Relaxed structures from a DFT study of Rh2Al5 (P63/mmc)

They can include metastable forms and reference structures, such as a clean host or a free molecule. Learned potentials proposed many of the starting structures, and made any amorphous part.

A crystal (Rh2Al5), relaxed in rev-vdW-DF2:
{"group": "P6_3/mmc", "cell": {"a": 7.928, "c": 7.87}, "sites": [["Al", "2a", 0, 0, 0], ["Al", "6h", 0.0577, 0.5288, 0.75], ["Al", "12k", 0.1926, 0.3852, 0.0584], ["Rh", "2c", "1/3", "2/3", 0.25], ["Rh", "6h", 0.1299, 0.2598, 0.75]]}
